Relaxed surfaces of Sc10O8C3 (P-1)

Miller indices refer to the conventional cell with roughly a = 5.5 Å, b = 5.5 Å, c = 8.4 Å, alpha = 83.7°, beta = 90.0°, gamma = 99.6°. A slab's termination, or an adsorbate's site, needn't be the most stable one. Unless it was free, the lattice is the bulk crystal's, which may come from another functional.

A (121) slab (15 C, 40 O and 50 Sc atoms), relaxed in r2SCAN:
105
Lattice="10.036 0 0 3.0143 11.0596 0 0 0 24.2227" pbc="T T F"
O 4.983 5.058 7.433
C 3.03 1.056 7.537
Sc 0.992 1.871 7.65
C 7.983 5.98 7.616
C 11.13 7.096 7.558
Sc 9.033 7.975 7.647
O 7.052 8.994 7.623
Sc 11.957 9.104 7.623
Sc 5.104 0.091 7.669
O 5.9 2.18 7.729
Sc 4.009 3.061 7.745
O 9.14 3.121 7.659
Sc 7.154 3.962 7.685
O 2.109 4.062 7.698
Sc 10.089 5.049 7.66
Sc 3.028 6.09 7.741
O 4.069 7.994 7.709
O 10.004 9.903 7.725
Sc 5.119 10.047 7.696
O 3.19 10.97 7.7
Sc 6.043 6.879 7.75
O 12.069 9.091 9.679
C 5.118 0.04 9.821
O 1.011 1.968 9.779
Sc 6.066 1.996 9.838
O 7.158 3.922 9.802
C 10.08 5.039 9.845
O 2.963 6.139 9.847
O 6.062 7.081 9.83
O 9.094 8.051 9.842
Sc 3.052 0.968 9.85
O 4.029 2.959 9.857
Sc 9.11 2.999 9.876
Sc 2.04 4.061 9.908
Sc 8.059 5.961 9.852
Sc 11.033 7.045 9.868
Sc 4.079 8.07 9.923
Sc 7.071 9.077 9.897
C 5.008 10.028 9.866
Sc 10.064 10.119 9.886
Sc 3.056 10.993 9.895
O 8.066 0.955 10.029
O 6.062 2.065 11.968
Sc 5.034 0.008 12.109
O 0.059 0.065 12.105
O 3.105 1.049 12.133
Sc 1.058 2.044 12.146
C 9.013 2.991 12.119
Sc 4.055 3.084 12.085
C 2.125 4.049 12.104
Sc 7.083 3.956 12.137
Sc 10.08 4.996 12.077
Sc 3.034 6.023 12.054
O 8.033 5.992 12.09
Sc 6.104 7.032 12.114
O 11.079 6.975 12.117
O 4.145 7.949 12.097
Sc 9.093 8.088 12.136
C 7.076 9.05 12.111
Sc 5.059 10.012 12.086
O 10.007 10.151 12.126
Sc 8.104 1.017 12.169
O 5.076 4.975 12.254
O 3.072 6.085 14.193
Sc 9.098 2.979 14.315
Sc 2.028 4.041 14.347
Sc 11.096 7.107 14.328
Sc 4.088 7.981 14.337
Sc 7.081 9.022 14.326
Sc 10.073 10.03 14.299
O 8.175 0.901 14.375
Sc 3.079 1.079 14.371
C 1.058 2.001 14.378
O 3.98 3.118 14.42
O 7.109 4.081 14.366
Sc 5.072 5.044 14.385
O 10.127 5.072 14.444
Sc 8.086 6.072 14.373
C 6.02 7 14.402
C 9.144 8.072 14.357
O 5.058 10.049 14.381
O 8.091 11.019 14.393
Sc 3.119 11.055 14.355
O 12.119 9.009 14.544
Sc 5.095 0.161 16.472
Sc 8.11 0.95 16.482
O 9.029 2.978 16.525
Sc 3.984 3.078 16.537
Sc 7.129 3.979 16.478
O 5.238 4.861 16.494
O 10.962 7.13 16.523
Sc 9.033 8.053 16.526
O 4.148 8.197 16.497
O 10.084 10.105 16.514
C 3.155 1.06 16.606
Sc 1.049 1.992 16.563
O 1.998 3.92 16.563
Sc 10.146 5.169 16.573
Sc 6.034 6.95 16.553
Sc 12.231 8.996 16.6
O 7.1 9.106 16.6
Sc 5.12 10.125 16.575
C 8.108 5.984 16.686
C 3.022 11.004 16.665
O 6.155 1.982 16.79

A (-212) slab (15 C, 40 O and 50 Sc atoms), relaxed in r2SCAN:
105
Lattice="10.0625 0 0 -3.0436 11.0597 0 0 0 24.1211" pbc="T T F"
O 0.022 10.026 7.439
Sc 2.992 4.018 7.547
C 5.01 5.011 7.535
C 6.086 8.093 7.491
O 0.062 0.027 7.631
O 7.03 0.99 7.554
C 3.986 1.956 7.622
Sc 5.975 3.039 7.606
O 7.914 3.907 7.634
Sc 7.028 6.033 7.573
Sc 4.055 7.034 7.59
O 2.87 9.093 7.616
Sc 5.048 10.057 7.638
Sc 4.96 0.021 7.715
Sc 2.073 0.965 7.747
Sc 9.103 2.144 7.667
O 1.071 2.806 7.663
O 2.051 6.221 7.681
O -0.989 7.286 7.71
Sc 0.943 8.022 7.723
Sc -2.046 9.07 7.708
O 2.967 4.03 9.645
O 7.081 6.038 9.731
O 5.063 0.083 9.801
Sc 7.085 1.014 9.833
O 1.998 1.16 9.849
Sc 3.987 2.032 9.822
C 9.1 2.065 9.758
O 5.967 3.039 9.789
Sc 0.958 3.081 9.85
Sc 8.096 4.048 9.825
Sc 4.973 5.059 9.796
Sc 2.046 6.015 9.811
C 3.979 7.024 9.843
O 1.02 7.933 9.77
Sc 5.981 8.065 9.795
O -2.089 9.024 9.797
Sc 3.03 9.058 9.817
C 5.009 10.071 9.794
Sc 10.036 0.028 9.864
O 0.044 5.06 9.944
Sc -0.994 7.054 9.866
O 4.043 1.881 12.037
Sc 9.008 2.056 12.045
Sc 6.042 3.044 12.025
Sc 3.972 7.026 12.026
C -0.98 7.101 12.029
O 2.946 9.061 11.953
Sc 2.028 11.052 12.039
O 0.045 0.017 12.052
C 6.992 0.996 12.092
Sc 2.04 1.07 12.095
O 0.954 2.98 12.064
C 8.037 4.048 12.061
Sc -0.03 5.052 12.096
O 5.058 5.116 12.057
Sc 7.066 6.04 12.076
O 1.969 6.215 12.084
Sc 0.941 8.104 12.082
O 5.967 8.079 12.069
Sc -1.982 9.063 12.066
Sc 4.951 10.093 12.056
O 0.022 10.095 12.168
O 5.968 3.037 14.177
Sc 0.031 0.032 14.326
Sc 7.005 1.042 14.255
C 2.033 1.073 14.278
Sc 3.966 2.081 14.31
Sc 1.039 3.038 14.325
Sc 7.978 4.049 14.296
Sc 5.054 5.016 14.272
O 0.044 5.058 14.332
Sc 2.025 6.064 14.299
O 4.014 6.936 14.272
Sc -1.073 7.083 14.288
O 0.949 8.013 14.32
Sc 6.038 8.068 14.258
C -2.041 9.086 14.327
Sc -0.062 10.098 14.304
O 5.057 10.132 14.324
O 4.992 0.164 14.351
O 8.993 2.059 14.39
C 6.974 6.032 14.363
O 3.044 4.066 14.476
Sc 5.069 0.075 16.398
O 7 0.81 16.411
O 3.961 1.875 16.44
Sc 3.938 7.132 16.374
Sc 1.052 8.076 16.406
Sc 5.014 10.086 16.413
Sc 1.957 1.063 16.531
Sc 9.046 2.063 16.548
O 8.16 4.19 16.487
Sc 0.037 5.057 16.515
O 4.941 5.29 16.458
Sc 6.972 5.953 16.454
C 2.025 6.14 16.499
O 5.95 8.07 16.49
Sc -2.08 9.099 16.483
O 0.098 10.063 16.506
C 9.988 0.004 16.63
C 1.002 3.085 16.586
Sc 3.02 4.079 16.574
O -1.019 7.107 16.567
O 2.946 9.13 16.682

A (1-13) slab (15 C, 40 O and 50 Sc atoms), relaxed in r2SCAN:
105
Lattice="7.1071 0 0 -2.7708 15.6377 0 0 0 24.0391" pbc="T T F"
O 4.251 1.509 7.379
C 1.518 9.891 7.443
O 3.124 5.663 7.544
Sc 2.131 7.817 7.527
O 4.32 8.458 7.5
Sc 3.577 10.688 7.547
C 2.931 12.836 7.52
Sc -2.115 13.529 7.544
C 0.022 0.077 7.575
Sc 6.422 2.125 7.639
O 5.508 4.129 7.639
Sc 5.116 6.338 7.601
O 0.028 7.238 7.571
Sc -0.62 9.27 7.586
O -1.371 11.397 7.552
Sc 0.823 12.088 7.569
O 0.094 14.307 7.643
Sc 2.236 14.959 7.637
Sc 2.153 0.7 7.71
O 1.558 2.688 7.677
Sc 3.513 3.537 7.653
O -2.038 13.549 9.648
O 6.546 2.18 9.716
O 3.532 3.626 9.701
C 5.064 6.341 9.705
Sc 0.034 7.098 9.739
O 2.175 7.777 9.675
Sc 1.461 9.962 9.734
O 2.027 0.642 9.798
Sc 1.473 2.888 9.844
Sc 5.749 4.287 9.765
Sc 2.892 5.71 9.777
Sc 4.361 8.523 9.775
C -0.645 9.249 9.756
O 3.641 10.693 9.767
Sc -1.319 11.38 9.819
C 0.772 12.129 9.798
Sc 2.912 12.773 9.775
O 2.259 14.85 9.797
Sc 4.302 15.613 9.78
O 0.724 4.931 9.861
Sc 0.085 14.176 9.858
O 1.52 9.987 11.928
O 7.085 0.084 11.971
Sc 2.164 0.738 11.99
Sc 6.43 2.15 12.049
C 1.479 2.786 12.002
Sc 3.56 3.539 11.99
O 5.706 4.214 11.986
C 2.895 5.68 12.02
Sc 4.988 6.395 11.978
Sc 2.23 7.821 12.049
C 4.311 8.574 12.037
Sc -0.64 9.211 11.99
Sc 3.625 10.622 12.049
Sc 0.755 12.044 11.993
O 2.799 12.736 12.038
O 0.22 14.262 12.002
Sc 2.264 14.954 12.046
O 4.27 1.374 12.111
Sc 0.802 4.965 12.061
O 0.084 7.146 12.053
O -1.295 11.276 12.068
O 5.066 6.429 14.178
Sc 4.317 8.472 14.195
O 3.762 10.719 14.241
O 0.76 12.148 14.243
Sc 2.934 12.822 14.181
C 2.247 14.869 14.241
Sc 4.338 15.618 14.22
O 2.149 0.667 14.272
Sc 4.329 1.398 14.305
C 6.435 2.111 14.283
Sc 1.429 2.838 14.264
Sc 5.755 4.262 14.3
C 0.726 5.019 14.335
Sc 2.898 5.65 14.262
Sc 0.04 7.073 14.274
O 2.258 7.734 14.338
O -0.757 9.18 14.323
Sc -1.284 11.385 14.259
Sc 0.107 14.225 14.264
O 3.615 3.583 14.364
O -2.05 13.449 14.391
Sc 3.636 10.66 16.329
Sc 0.673 5.022 16.438
O 0.282 7.231 16.4
Sc 2.277 7.823 16.386
O 4.232 8.672 16.362
Sc -0.633 9.235 16.4
Sc 0.783 12.039 16.402
O 2.925 12.691 16.396
Sc 2.213 0.672 16.492
Sc 6.409 2.091 16.453
O 1.469 2.902 16.54
Sc 3.659 3.544 16.513
O 5.762 4.122 16.468
O 2.666 5.697 16.495
C -1.34 11.283 16.464
Sc -1.973 13.468 16.495
C 0.088 14.162 16.519
Sc 2.196 14.91 16.47
O -2.717 15.6 16.487
C 4.271 1.469 16.596
O 1.538 9.851 16.66

A (001) slab (6 C, 16 O and 20 Sc atoms), relaxed in r2SCAN:
42
Lattice="5.4991 0 0 -0.921 5.4361 0 0 0 30.8446" pbc="T T F"
O 0.851 2.339 7.62
Sc 1.701 4.116 7.975
O 3.603 0.627 8.301
Sc 4.61 2.489 8.61
O 0.046 4.64 9.025
Sc 1.852 1.299 9.287
C 2.785 3.292 9.594
Sc 3.641 5.251 10.067
O -0.012 1.849 10.424
Sc 0.951 3.929 10.922
C 2.76 0.484 11.248
Sc 3.631 2.479 11.608
O 4.61 4.535 12.058
Sc 0.971 1.111 12.431
C 1.824 3.108 12.829
Sc 2.78 5.134 13.126
O 4.561 1.792 13.476
Sc 0.055 3.702 13.939
O 1.976 0.298 14.27
Sc 2.752 2.314 14.631
O 3.656 4.212 15.039
O 0.971 3.142 15.806
Sc 1.874 5.04 16.213
O 3.572 1.62 16.575
Sc 4.571 3.652 16.906
O 0.986 0.126 17.368
Sc 1.846 2.22 17.718
C 2.802 4.246 18.016
Sc 4.577 0.807 18.414
O 0.016 2.819 18.787
Sc 0.995 4.876 19.237
C 2.788 1.434 19.597
Sc 3.675 3.425 19.923
O 0.06 0.069 20.421
Sc 0.986 2.103 20.777
C 1.841 4.062 21.251
Sc 3.695 0.619 21.558
O 4.581 2.714 21.82
Sc 0.016 4.865 22.235
O 1.945 1.291 22.544
Sc 2.925 3.238 22.869
O 3.775 5.015 23.225

A (100) slab (6 C, 16 O and 20 Sc atoms), relaxed in r2SCAN:
42
Lattice="5.5136 0 0 0.9415 8.3583 0 0 0 25.2781" pbc="T T F"
O 1.822 3.542 7.678
Sc 3.77 7.059 7.913
Sc 0.978 5.233 8.189
O 4.589 1.914 8.262
Sc 3.665 3.709 8.576
O 1.954 0.338 8.685
Sc 0.947 2.271 8.974
O 5.439 7.288 9.118
C 2.771 5.859 9.312
Sc 3.738 0.878 9.722
C 5.53 4.254 9.911
Sc 1.811 7.63 10.187
C 2.795 2.684 10.472
Sc 4.616 6.078 10.667
O 5.589 1.247 10.859
Sc 1.838 4.597 11.093
O 3.5 8.049 11.414
Sc 4.617 3.068 11.59
O 0.998 6.46 11.863
Sc 1.879 1.589 12.09
O 3.708 5.108 12.397
O 0.91 3.489 12.881
Sc 2.739 7.008 13.188
O 3.62 2.137 13.415
Sc 5.514 5.529 13.688
O 1.117 0.548 13.864
Sc 2.78 4 14.185
O 4.542 7.35 14.419
Sc 5.515 2.519 14.611
C 1.823 5.914 14.806
Sc 2.807 0.967 15.091
C 4.601 4.343 15.367
Sc 0.88 7.719 15.556
C 1.847 2.738 15.966
O 4.692 1.309 16.16
Sc 3.671 6.326 16.304
O 2.664 8.259 16.593
Sc 0.952 4.888 16.702
O 5.542 6.683 17.016
Sc 3.64 3.364 17.09
Sc 0.848 1.538 17.365
O 2.796 5.055 17.6

A (120) slab (15 C, 40 O and 50 Sc atoms), relaxed in r2SCAN:
105
Lattice="8.4111 0 0 -0.5856 13.0872 0 0 0 26.1318" pbc="T T F"
O 0.269 0.076 7.458
Sc 7.621 1.837 7.612
O 6.979 7.024 7.864
Sc 6.566 11.988 7.912
O 6.488 3.655 8.017
C 5.979 0.665 8.086
Sc 5.87 8.684 8.091
Sc 5.504 5.649 8.247
O 4.86 10.602 8.386
Sc 4.75 2.495 8.517
C 4.137 7.552 8.472
Sc 3.644 12.498 8.692
O 3.569 4.347 8.785
Sc 2.896 9.313 8.923
C 2.961 1.319 8.995
Sc 2.484 6.243 9.131
O 1.952 11.3 9.158
Sc 0.713 13.049 9.241
O -0.022 2.032 9.499
Sc 1.872 3.101 9.453
O 1.336 8.015 9.474
O 0.671 5.008 9.667
Sc 7.844 6.97 9.707
O 7.2 12.028 9.94
Sc 7.278 3.87 10.045
O 6.559 8.732 10.137
Sc 6.581 0.696 10.342
C 6.104 5.665 10.32
Sc 5.462 10.671 10.511
O 5.467 2.553 10.578
Sc 4.805 7.498 10.705
C 4.239 12.531 10.793
Sc 4.273 4.454 10.956
O 3.56 9.389 10.951
Sc 3.532 1.218 11.135
C 2.983 6.296 11.25
Sc 2.438 11.258 11.328
O 2.46 3.221 11.416
Sc 1.8 8.102 11.579
O 1.254 13.013 11.586
Sc 1.255 5.087 11.799
O 0.006 6.966 11.867
O 0.662 10.001 11.997
Sc 7.833 11.919 12.068
O 7.829 3.933 12.229
Sc 7.282 8.866 12.301
O 7.201 0.646 12.448
Sc 6.636 5.718 12.52
C 6.124 10.663 12.611
Sc 6.085 2.614 12.757
O 5.52 7.575 12.853
Sc 4.826 12.511 12.943
C 4.846 4.444 13.066
Sc 4.281 9.465 13.188
O 4.173 1.313 13.279
Sc 3.608 6.275 13.375
C 2.983 11.313 13.521
Sc 3.057 3.171 13.612
O 2.492 8.242 13.684
Sc 2.411 0.023 13.83
O 1.864 4.956 13.902
Sc 1.274 10.057 14.064
O 0.034 11.975 14.135
O 1.276 1.923 14.265
Sc 0.026 3.801 14.333
O 7.853 8.962 14.546
Sc 7.893 0.786 14.552
O 7.233 5.668 14.716
Sc 6.67 10.718 14.804
C 6.71 2.592 14.882
Sc 6.161 7.67 14.997
Sc 5.42 4.435 15.176
O 5.547 12.587 15.181
C 4.868 9.445 15.339
Sc 4.887 1.39 15.426
O 4.226 6.336 15.554
Sc 3.645 11.304 15.621
C 3.589 3.224 15.812
Sc 3.112 8.192 15.789
O 3.133 0.157 15.995
Sc 2.415 5.019 16.087
O 1.907 9.948 16.192
Sc 1.848 1.919 16.424
O 0.611 3.881 16.465
O 1.304 6.857 16.633
O 8.357 0.873 16.658
Sc 7.82 5.787 16.678
Sc -0.016 8.927 16.891
Sc 7.209 2.646 17.001
O 7.156 10.676 16.974
C 6.732 7.569 17.137
Sc 6.212 12.663 17.209
O 6.124 4.542 17.346
Sc 5.463 9.478 17.44
Sc 4.943 6.393 17.615
C 5.556 1.337 17.659
O 4.247 11.374 17.745
Sc 4.189 3.24 17.885
Sc 3.823 0.204 18.04
C 3.714 8.223 18.046
O 3.204 5.234 18.114
Sc 2.542 9.988 18.22
O 2.714 1.865 18.268
Sc 2.072 7.052 18.519
O 1.013 8.813 18.674

A (101) slab (9 C, 24 O and 30 Sc atoms), relaxed in r2SCAN:
63
Lattice="5.5136 0 0 1.8601 9.8621 0 0 0 28.192" pbc="T T F"
O 4.541 4.261 7.721
Sc 0.988 0.705 7.925
Sc 6.352 7.558 7.889
O 1.746 5.862 8.02
Sc 3.709 2.483 8.263
O 4.587 7.216 8.526
Sc 0.784 4.115 8.685
O 2.018 8.888 8.809
Sc 3.533 5.5 8.93
C 2.748 0.468 9.043
C 5.504 2.015 9.398
C 2.73 3.648 9.917
Sc 3.807 8.486 9.889
Sc 4.571 0.178 10.259
O 5.501 5.004 10.488
Sc 1.833 1.747 10.665
O 2.921 6.615 10.852
Sc 4.565 3.244 11.175
O 5.497 8.22 11.239
Sc 1.835 4.776 11.536
O 2.762 9.693 11.576
O 3.703 1.427 12.032
Sc 4.652 6.317 12.03
O 0.995 2.862 12.34
Sc 1.889 7.868 12.421
O 3.552 4.451 12.784
Sc 4.636 9.377 12.891
O 6.525 6.045 13.185
Sc 5.529 1.063 13.318
Sc 2.721 2.581 13.727
C 3.723 7.424 13.667
C 6.467 9.034 14.096
C 1.836 0.782 14.525
Sc 2.839 5.625 14.465
Sc 5.544 7.143 14.874
O 4.548 2.162 15.007
Sc 2.783 8.691 15.301
O 2.008 3.755 15.408
Sc 3.671 0.338 15.771
O 4.564 5.344 15.852
Sc 0.907 1.889 16.162
O 1.856 6.779 16.16
O 4.657 8.375 16.616
Sc 3.725 3.43 16.656
Sc 0.994 4.962 17.017
O 1.922 9.849 16.953
O 2.638 1.591 17.34
Sc 3.726 6.459 17.527
O 5.572 3.202 17.704
Sc 6.502 8.028 17.933
C 2.83 4.558 18.275
Sc 3.613 9.583 18.303
C 5.569 6.191 18.794
C 2.812 7.738 19.149
Sc 2.026 2.706 19.262
O 5.401 9.18 19.383
Sc 4.776 4.091 19.507
O 0.972 0.99 19.666
Sc 1.851 5.723 19.929
O 3.813 2.344 20.172
Sc 4.721 0.648 20.303
Sc 4.571 7.501 20.267
O 1.018 3.945 20.471

A (201) slab (12 C, 32 O and 40 Sc atoms), relaxed in r2SCAN:
84
Lattice="5.5136 0 0 -2.712 17.4599 0 0 0 25.298" pbc="T T F"
Sc 3.643 3.147 7.512
Sc 0.854 4.72 7.527
Sc 0.967 1.473 7.646
Sc 3.711 6.441 7.68
Sc 1.852 15.954 8.44
C -0.008 3.134 8.723
C 2.743 4.85 8.672
C 2.745 1.603 8.759
O 0.145 0.098 8.937
O -0.065 6.246 8.865
O 2.89 7.758 8.902
O 2.823 11.121 8.926
O 2.824 14.427 8.934
O 0.069 9.403 8.963
O 0.087 12.828 8.989
O 0.044 15.926 9.051
Sc 1.933 9.576 9.782
Sc -0.806 11.139 9.754
Sc 1.942 12.685 9.793
Sc -0.863 14.268 9.924
Sc -0.805 8.029 10.03
Sc 4.551 1.549 10.078
Sc 1.808 3.154 10.079
Sc 4.573 4.743 10.124
Sc 1.807 6.331 10.067
Sc -0.781 17.388 10.133
O 0.964 4.717 11.275
O 3.512 6.294 11.323
O 1.034 7.958 11.263
C 3.756 9.421 11.337
C 0.987 11.099 11.293
C -1.791 12.79 11.302
O 3.596 0.164 11.428
O 0.872 1.614 11.381
O 3.683 3.267 11.39
O 0.903 14.298 11.531
O -1.63 15.935 11.459
Sc 2.812 11.149 12.427
Sc 2.842 7.946 12.521
Sc 0.076 9.54 12.469
Sc 0.035 12.686 12.495
Sc 2.79 14.334 12.469
Sc 0.011 0.065 12.803
Sc -0.03 3.212 12.829
Sc 2.718 4.806 12.777
Sc 0.058 15.878 12.829
Sc 2.747 1.602 12.871
O -1.036 14.277 13.839
O 1.945 15.914 13.767
O 1.877 9.484 13.908
O -0.826 11.138 13.917
O 1.963 12.587 13.87
C 4.573 1.653 14.005
C 1.803 3.331 13.961
O 4.526 4.794 14.035
O 2.047 6.458 13.975
O -0.918 8.035 14.023
C -0.876 17.422 13.996
Sc 3.752 6.421 15.231
Sc 0.986 8.009 15.174
Sc 3.752 9.598 15.219
Sc 1.008 11.203 15.22
Sc -1.885 12.824 15.165
Sc 0.851 4.723 15.268
Sc -1.803 15.944 15.374
Sc 3.618 0.067 15.505
Sc 0.852 1.613 15.544
Sc 3.627 3.176 15.516
O 2.803 14.286 16.247
O -0.023 3.349 16.335
O 2.761 17.383 16.309
O 2.737 1.631 16.372
O 2.669 4.994 16.396
O 0.111 6.506 16.433
O -0.099 12.654 16.361
O 0.023 15.785 16.364
C 2.814 11.149 16.539
C 2.816 7.902 16.626
C 0.054 9.618 16.575
Sc 0.995 14.258 16.858
Sc 1.848 6.311 17.618
Sc -0.921 11.279 17.652
Sc -0.808 8.032 17.771
Sc 1.916 9.605 17.786
